Relaxed structures: P-6m2 NbN(10-10) on P4/mcc NbTe4(110)

16 cells of NbN(10-10) on 2 of NbTe4(110), with [1 -2 1 12] along [1-11]; the film is strained by −0.9% and −4.9% in the plane and +1.7% along its normal. The learned potential PET-MAD placed the film on the substrate, for up to three pairs of terminations. DFT then relaxed up to 6 Å on each side of the interface, with the rest of the substrate held and the rest of the film rigid, and the same atoms of each slab alone.

The interface (80 N, 92 Nb and 48 Te atoms), relaxed in r2SCAN+rVV10:
220
Lattice="6.8945 9.2626 0 -6.8945 9.2626 0 0 0 40.32" pbc="T T F"
Te -3.445 9.852 6.549
Te 3.449 9.852 6.549
Te 0.001 8.68 6.557
Te 0.001 17.942 6.557
Te 0.004 1.968 7.535
Te -3.449 7.304 7.537
Te 3.446 7.304 7.537
Te 0.004 11.231 7.535
Nb -5.168 9.263 8.785
Nb -1.718 9.264 8.784
Nb 1.727 9.263 8.785
Nb 5.176 9.264 8.784
Te 0.001 7.031 9.469
Te -3.446 11.489 9.464
Te 3.448 11.489 9.464
Te 0.002 16.294 9.469
Te -0.001 0.85 10.957
Te -0.001 3.738 11.034
Te -3.45 5.525 11.034
Te 3.445 5.525 11.034
Te -3.446 8.408 10.96
Te 3.449 8.408 10.96
Te -0.001 10.113 10.957
Te -0.001 13.001 11.034
Te 0 6.794 12.378
Te -3.447 11.731 12.378
Te 3.447 11.731 12.378
Te 0 16.057 12.378
Nb -1.724 4.631 13.227
Nb 1.724 4.631 13.227
Nb -1.724 13.894 13.227
Nb 1.724 13.894 13.227
Te 0 2.468 14.076
Te -3.447 6.794 14.076
Te 3.447 6.794 14.076
Te 0 11.731 14.076
Te -0.002 5.58 15.389
Te -3.467 12.958 15.388
Te 3.456 13.015 15.361
Te -0.015 14.759 15.398
Te -3.531 10.028 15.506
Te 3.489 10.098 15.496
Te -0.016 17.659 15.543
Te -0.075 8.494 15.661
Te 0.054 2.216 16.993
Te 3.464 7.11 17.023
Te -0.073 11.406 16.995
Te -3.506 6.922 17.156
Nb -5.261 9.159 17.728
Nb 5.225 9.334 17.725
Nb 1.898 9.371 17.697
Nb -2.049 9.279 17.783
Te -3.617 11.367 18.762
Te 3.527 11.462 18.825
Te 0.059 7.505 19.03
Te -0.184 16.519 18.979
Te -3.552 7.988 19.773
Te -0.143 10.052 19.833
Te 0.116 0.5 19.99
Te 3.458 9.036 19.995
N 0.624 1.824 22.79
N -1.099 4.126 22.778
N 1.058 5.866 22.781
N -2.821 6.443 22.786
N 3.212 7.588 22.786
N -0.667 8.177 22.786
N -4.552 8.764 22.788
N 5.365 9.337 22.798
N 1.495 9.91 22.787
N -2.392 10.492 22.779
N 3.643 11.651 22.787
N -0.233 12.23 22.768
N -4.115 12.811 22.782
N 1.919 13.969 22.779
N -1.958 14.549 22.776
N 0.195 16.285 22.788
Nb -1.314 2.105 23.445
Nb 0.841 3.84 23.43
Nb -3.036 4.418 23.427
Nb 2.996 5.57 23.429
Nb -0.882 6.152 23.428
Nb -4.761 6.728 23.433
Nb 5.151 7.308 23.442
Nb 1.272 7.886 23.439
Nb -2.604 8.469 23.432
Nb -6.482 9.044 23.441
Nb 3.426 9.632 23.441
Nb -0.454 10.206 23.426
Nb -4.328 10.788 23.43
Nb 1.703 11.946 23.43
Nb -2.175 12.521 23.421
Nb -0.021 14.258 23.424
N -0.237 2.971 25.189
N 1.919 4.706 25.185
N -1.959 5.285 25.183
N 4.074 6.441 25.187
N 0.195 7.021 25.187
N -3.683 7.601 25.185
N 2.35 8.758 25.189
N -1.529 9.338 25.182
N -5.407 9.917 25.187
N 4.503 10.496 25.191
N 0.624 11.075 25.182
N -3.252 11.653 25.182
N 2.779 12.812 25.184
N -1.098 13.389 25.179
N 1.057 15.126 25.183
N -0.667 17.441 25.191
Nb -0.452 0.944 26.068
Nb 1.704 2.68 26.064
Nb -2.176 3.26 26.065
Nb -0.021 4.996 26.064
Nb -3.899 5.574 26.063
Nb 2.134 6.731 26.065
Nb -1.744 7.311 26.064
Nb -5.622 7.89 26.065
Nb 4.289 8.468 26.068
Nb 0.41 9.048 26.064
Nb -3.468 9.628 26.064
Nb 2.563 10.785 26.065
Nb -1.314 11.364 26.061
Nb 0.841 13.1 26.062
Nb -3.036 13.678 26.062
Nb -0.881 15.414 26.064
N 0.626 1.812 27.79
N -1.098 4.127 27.79
N 1.057 5.864 27.79
N -2.821 6.443 27.79
N 3.211 7.601 27.79
N -0.667 8.18 27.79
N -4.545 8.758 27.79
N 5.366 9.337 27.79
N 1.488 9.916 27.79
N -2.39 10.495 27.79
N 3.642 11.653 27.79
N -0.236 12.232 27.79
N -4.114 12.811 27.79
N 1.919 13.969 27.79
N -1.96 14.548 27.79
N 0.195 16.284 27.79
Nb -1.315 2.102 28.67
Nb 0.84 3.839 28.67
Nb -3.039 4.418 28.67
Nb 2.994 5.575 28.67
Nb -0.884 6.154 28.67
Nb -4.762 6.733 28.67
Nb 5.149 7.312 28.67
Nb 1.27 7.891 28.67
Nb -2.608 8.47 28.67
Nb -6.486 9.049 28.67
Nb 3.425 9.628 28.67
Nb -0.453 10.207 28.67
Nb -4.331 10.786 28.67
Nb 1.701 11.943 28.67
Nb -2.177 12.522 28.67
Nb -0.022 14.259 28.67
N -0.239 2.972 30.392
N 1.916 4.708 30.392
N -1.962 5.287 30.392
N 4.071 6.445 30.392
N 0.192 7.024 30.392
N -3.686 7.603 30.392
N 2.347 8.761 30.392
N -1.531 9.34 30.392
N -5.41 9.919 30.392
N 4.501 10.498 30.392
N 0.623 11.076 30.392
N -3.255 11.655 30.392
N 2.778 12.813 30.392
N -1.1 13.392 30.392
N 1.054 15.129 30.392
N -0.67 17.444 30.392
Nb -0.454 0.946 31.273
Nb 1.701 2.682 31.273
Nb -2.177 3.261 31.273
Nb -0.023 4.998 31.273
Nb -3.901 5.577 31.273
Nb 2.132 6.735 31.273
Nb -1.746 7.314 31.273
Nb -5.625 7.892 31.273
Nb 4.286 8.471 31.273
Nb 0.408 9.05 31.273
Nb -3.47 9.629 31.273
Nb 2.563 10.787 31.273
Nb -1.315 11.366 31.273
Nb 0.839 13.103 31.273
Nb -3.039 13.681 31.273
Nb -0.885 15.418 31.273
N 0.624 1.814 32.964
N -1.1 4.129 32.964
N 1.055 5.866 32.964
N -2.823 6.445 32.964
N 3.209 7.603 32.964
N -0.669 8.182 32.964
N -4.547 8.761 32.964
N 5.364 9.339 32.964
N 1.486 9.918 32.964
N -2.393 10.497 32.964
N 3.64 11.655 32.964
N -0.238 12.234 32.964
N -4.116 12.813 32.964
N 1.917 13.971 32.964
N -1.962 14.55 32.964
N 0.193 16.286 32.964
Nb -1.312 2.108 33.863
Nb 0.842 3.845 33.863
Nb -3.036 4.423 33.863
Nb 2.997 5.581 33.863
Nb -0.881 6.16 33.863
Nb -4.76 6.739 33.863
Nb 5.151 7.318 33.863
Nb 1.273 7.897 33.863
Nb -2.605 8.476 33.863
Nb -6.483 9.055 33.863
Nb 3.428 9.634 33.863
Nb -0.45 10.213 33.863
Nb -4.329 10.791 33.863
Nb 1.704 11.949 33.863
Nb -2.174 12.528 33.863
Nb -0.019 14.265 33.863

The strained slab of P-6m2 NbN(10-10) alone (80 N and 80 Nb atoms), relaxed in r2SCAN+rVV10:
160
Lattice="6.8945 9.2626 0 -6.8945 9.2626 0 0 0 25.6" pbc="T T F"
N 0.618 1.819 7.267
N -1.106 4.134 7.267
N 1.049 5.871 7.267
N -2.829 6.45 7.267
N 3.203 7.608 7.267
N -0.675 8.187 7.267
N -4.553 8.765 7.266
N 5.358 9.344 7.267
N 1.48 9.923 7.266
N -2.398 10.502 7.267
N 3.634 11.66 7.267
N -0.244 12.239 7.267
N -4.122 12.818 7.267
N 1.911 13.976 7.266
N -1.968 14.554 7.267
N 0.187 16.291 7.267
Nb -1.321 2.11 7.906
Nb 0.834 3.846 7.906
Nb -3.045 4.425 7.906
Nb 2.988 5.583 7.906
Nb -0.89 6.162 7.906
Nb -4.768 6.741 7.906
Nb 5.143 7.32 7.906
Nb 1.265 7.899 7.906
Nb -2.614 8.478 7.906
Nb -6.492 9.056 7.906
Nb 3.419 9.635 7.906
Nb -0.459 10.214 7.906
Nb -4.337 10.793 7.906
Nb 1.696 11.951 7.906
Nb -2.183 12.53 7.906
Nb -0.028 14.267 7.906
N -0.242 2.979 9.661
N 1.913 4.716 9.661
N -1.966 5.295 9.661
N 4.067 6.453 9.661
N 0.189 7.032 9.661
N -3.689 7.611 9.661
N 2.343 8.768 9.661
N -1.535 9.347 9.661
N -5.413 9.926 9.661
N 4.498 10.505 9.661
N 0.62 11.084 9.661
N -3.258 11.663 9.661
N 2.775 12.821 9.661
N -1.104 13.4 9.661
N 1.051 15.137 9.661
N -0.673 17.452 9.661
Nb -0.457 0.952 10.541
Nb 1.697 2.689 10.541
Nb -2.181 3.268 10.541
Nb -0.026 5.005 10.541
Nb -3.904 5.584 10.541
Nb 2.128 6.742 10.541
Nb -1.75 7.321 10.541
Nb -5.628 7.899 10.541
Nb 4.283 8.478 10.541
Nb 0.405 9.057 10.541
Nb -3.474 9.636 10.541
Nb 2.559 10.794 10.541
Nb -1.319 11.373 10.541
Nb 0.836 13.11 10.541
Nb -3.042 13.688 10.541
Nb -0.888 15.425 10.541
N 0.619 1.823 12.261
N -1.105 4.138 12.261
N 1.05 5.875 12.261
N -2.828 6.454 12.261
N 3.205 7.612 12.261
N -0.674 8.191 12.261
N -4.552 8.77 12.261
N 5.359 9.349 12.261
N 1.481 9.928 12.261
N -2.397 10.507 12.261
N 3.635 11.664 12.261
N -0.243 12.243 12.261
N -4.121 12.822 12.261
N 1.912 13.98 12.261
N -1.966 14.559 12.261
N 0.188 16.296 12.261
Nb -1.322 2.113 13.141
Nb 0.833 3.85 13.141
Nb -3.046 4.429 13.141
Nb 2.987 5.587 13.141
Nb -0.891 6.165 13.141
Nb -4.769 6.744 13.141
Nb 5.142 7.323 13.141
Nb 1.264 7.902 13.141
Nb -2.615 8.481 13.141
Nb -6.493 9.06 13.141
Nb 3.418 9.639 13.141
Nb -0.46 10.218 13.141
Nb -4.338 10.797 13.141
Nb 1.694 11.955 13.141
Nb -2.184 12.534 13.141
Nb -0.029 14.27 13.141
N -0.245 2.983 14.862
N 1.909 4.72 14.862
N -1.969 5.299 14.862
N 4.064 6.456 14.862
N 0.185 7.035 14.862
N -3.693 7.614 14.862
N 2.34 8.772 14.862
N -1.538 9.351 14.862
N -5.416 9.93 14.862
N 4.495 10.509 14.862
N 0.616 11.088 14.862
N -3.262 11.667 14.862
N 2.771 12.824 14.862
N -1.107 13.403 14.862
N 1.047 15.14 14.862
N -0.676 17.456 14.862
Nb -0.46 0.957 15.743
Nb 1.694 2.693 15.743
Nb -2.184 3.272 15.743
Nb -0.029 5.009 15.743
Nb -3.908 5.588 15.743
Nb 2.125 6.746 15.743
Nb -1.753 7.325 15.743
Nb -5.631 7.904 15.743
Nb 4.28 8.483 15.743
Nb 0.401 9.062 15.743
Nb -3.477 9.64 15.743
Nb 2.556 10.798 15.743
Nb -1.322 11.377 15.743
Nb 0.832 13.114 15.743
Nb -3.046 13.693 15.743
Nb -0.891 15.43 15.743
N 0.617 1.825 17.434
N -1.107 4.141 17.434
N 1.048 5.877 17.434
N -2.83 6.456 17.434
N 3.203 7.614 17.434
N -0.676 8.193 17.434
N -4.554 8.772 17.434
N 5.357 9.351 17.434
N 1.479 9.93 17.434
N -2.399 10.509 17.434
N 3.633 11.666 17.434
N -0.245 12.245 17.434
N -4.123 12.824 17.434
N 1.91 13.982 17.434
N -1.968 14.561 17.434
N 0.186 16.298 17.434
Nb -1.319 2.119 18.334
Nb 0.835 3.856 18.334
Nb -3.043 4.435 18.334
Nb 2.99 5.593 18.334
Nb -0.888 6.171 18.334
Nb -4.766 6.75 18.334
Nb 5.145 7.329 18.334
Nb 1.266 7.908 18.334
Nb -2.612 8.487 18.334
Nb -6.49 9.066 18.334
Nb 3.421 9.645 18.334
Nb -0.457 10.224 18.334
Nb -4.335 10.803 18.334
Nb 1.697 11.961 18.334
Nb -2.181 12.54 18.334
Nb -0.026 14.276 18.334
